Relaxed structures: R-3m RbLuS2(10-11) on P42/mnm SnO2(100)

2 cells of RbLuS2(10-11) on 4 of SnO2(100), with [01-1-1] along [01-2]; the film is strained by +2.5% and −2.1% in the plane and +0.0% along its normal. The learned potential PET-MAD placed the film on the substrate, for up to three pairs of terminations. DFT then relaxed up to 6 Å on each side of the interface, with the rest of the substrate held and the rest of the film rigid, and the same atoms of each slab alone.

The interface (12 Lu, 64 O, 12 Rb, 24 S and 32 Sn atoms), relaxed in r2SCAN+rVV10:
144
Lattice="6.4097 4.7519 0 -6.4097 4.7519 0 0 0 53.76" pbc="T T F"
O -0.001 1.725 7.071
O -3.206 6.477 7.071
O -0.001 6.477 7.071
O 3.204 6.477 7.071
Sn -1.603 2.321 8.105
Sn 1.601 2.321 8.105
Sn -1.604 7.073 8.105
Sn 1.601 7.073 8.105
O -3.205 3.425 8.964
O 0 3.425 8.964
O 3.205 3.425 8.964
O 0 8.177 8.964
O -4.809 5.725 9.622
O -1.604 5.725 9.622
O 1.601 5.725 9.622
O 4.806 5.725 9.622
Sn -0.001 0.005 10.507
Sn -3.206 4.757 10.507
Sn -0.001 4.757 10.507
Sn 3.203 4.757 10.507
O -4.809 3.822 11.415
O -1.604 3.822 11.415
O 1.601 3.822 11.415
O 4.806 3.822 11.415
O 0 1.451 11.966
O -3.205 6.203 11.966
O 0 6.203 11.966
O 3.205 6.203 11.966
Sn -1.602 2.376 12.879
Sn 1.602 2.376 12.879
Sn -1.602 7.128 12.879
Sn 1.602 7.128 12.879
O -3.205 3.299 13.803
O 0 3.3 13.803
O 3.205 3.299 13.803
O 0 8.052 13.803
O -4.807 5.676 14.331
O -1.602 5.676 14.331
O 1.602 5.675 14.331
O 4.807 5.676 14.331
Sn 0 0 15.255
Sn -3.205 4.752 15.255
Sn 0 4.752 15.255
Sn 3.205 4.752 15.255
O -4.807 3.828 16.178
O -1.602 3.828 16.178
O 1.602 3.828 16.178
O 4.807 3.828 16.178
O 0 1.452 16.707
O -3.205 6.204 16.707
O 0 6.204 16.707
O 3.205 6.204 16.707
Sn -1.602 2.376 17.631
Sn 1.602 2.376 17.631
Sn -1.602 7.128 17.631
Sn 1.602 7.128 17.631
O -3.205 3.299 18.554
O 0 3.3 18.554
O 3.205 3.299 18.554
O 0 8.052 18.554
O -4.807 5.676 19.083
O -1.602 5.676 19.083
O 1.602 5.675 19.083
O 4.807 5.676 19.083
Sn 0 0 20.007
Sn -3.205 4.752 20.007
Sn 0 4.752 20.007
Sn 3.205 4.752 20.007
O -4.787 3.811 20.93
O 4.803 3.836 20.911
O 1.598 3.865 20.923
O -1.612 3.832 20.964
O -3.254 6.241 21.411
O 0.043 6.21 21.405
O -0.064 1.477 21.459
O 3.276 6.176 21.518
Sn 1.523 2.444 22.347
Sn -1.602 7.118 22.293
Sn 1.656 7.052 22.374
Sn -1.59 2.389 22.506
O 0.066 8.024 23.159
O 3.163 3.238 23.267
O -3.211 3.281 23.439
O -0.052 3.376 23.394
O -1.575 5.586 23.574
O -4.967 5.734 23.71
O 1.718 5.651 23.916
O 4.803 5.696 24.166
Sn -3.313 5.016 24.53
Sn -0.042 9.215 24.762
Sn -0.006 5.015 24.867
Sn 3.197 4.362 24.954
O -1.512 7.94 25.286
O 1.34 3.707 25.76
O -4.771 4.341 25.799
O -1.93 5.06 25.984
Rb -2.682 2.594 26.485
S 0.652 6.453 26.84
S 3.81 4.545 27.385
Lu -1.834 6.582 27.653
Lu 1.293 4.086 27.972
S 2.088 1.713 28.697
S -1.199 4.112 28.834
Rb -4.433 3.404 29.358
Rb -1 1.04 29.664
S -1.132 7.4 30.199
S 2.062 5.06 30.347
Lu 2.757 2.599 31.203
Lu -0.481 4.997 31.234
S 0.185 2.541 32.127
S -3.02 4.917 32.127
Rb 3.409 6.559 32.904
Rb 0.204 8.935 32.904
S 3.427 3.45 33.681
S 0.222 5.826 33.681
Lu 0.846 3.393 34.594
Lu -2.359 5.769 34.594
S -1.735 3.337 35.509
S -4.94 5.713 35.509
Rb 4.694 4.979 36.286
Rb 1.489 7.355 36.286
S 1.508 4.246 37.063
S -1.697 6.622 37.063
Lu 2.131 1.813 37.977
Lu -1.074 4.189 37.977
S -0.45 1.757 38.892
S -3.655 4.133 38.892
Rb 2.774 5.775 39.669
Rb -0.43 8.151 39.669
S 2.793 2.666 40.446
S -0.412 5.042 40.446
Lu 0.256 2.606 41.354
Lu -2.962 4.971 41.354
S -2.347 2.447 42.175
S -5.569 4.836 42.183
Rb 4.101 4.087 43.193
Rb 0.779 6.493 43.21
S 0.91 3.391 43.899
S -2.365 5.747 43.864
Lu -1.782 3.205 44.561
Lu -4.999 5.525 44.592
S -0.949 1.005 45.694
S -4.143 3.293 45.658
Rb 2.498 5.036 46.667

The strained slab of R-3m RbLuS2(10-11) alone (12 Lu, 12 Rb and 24 S atoms), relaxed in r2SCAN+rVV10:
48
Lattice="6.4097 4.7519 0 -6.4097 4.7519 0 0 0 34.56" pbc="T T F"
Rb -2.746 2.537 6.861
S 3.883 4.279 7.903
S 0.706 6.602 7.892
Lu 1.532 4.388 9.013
Lu -1.658 6.817 8.989
S 2.128 1.86 9.718
S -1.147 4.214 9.659
Rb -1.011 1.094 10.335
Rb -4.322 3.509 10.374
S 2.098 5.139 11.393
S -1.087 7.505 11.388
Lu 2.722 2.63 12.22
Lu -0.494 4.995 12.22
S 0.173 2.563 13.118
S -3.031 4.939 13.118
Rb 3.398 6.581 13.895
Rb 0.193 8.957 13.895
S 3.416 3.472 14.672
S 0.211 5.848 14.672
Lu 0.835 3.415 15.586
Lu -2.37 5.791 15.586
S -1.746 3.359 16.501
S -4.951 5.735 16.501
Rb 4.683 5.001 17.277
Rb 1.478 7.377 17.277
S 1.497 4.268 18.055
S -1.708 6.644 18.055
Lu 2.12 1.835 18.968
Lu -1.085 4.211 18.968
S -0.461 1.779 19.883
S -3.666 4.155 19.883
Rb 2.763 5.797 20.66
Rb -0.442 8.173 20.66
S 2.782 2.688 21.437
S -0.423 5.064 21.437
Lu 0.245 2.628 22.346
Lu -2.973 4.993 22.345
S -2.359 2.469 23.166
S -5.58 4.858 23.174
Rb 4.09 4.109 24.184
Rb 0.768 6.515 24.201
S 0.899 3.413 24.89
S -2.376 5.769 24.855
Lu -1.793 3.228 25.552
Lu -5.01 5.547 25.584
S -4.154 3.315 26.649
S -0.96 1.027 26.685
Rb 2.487 5.058 27.658
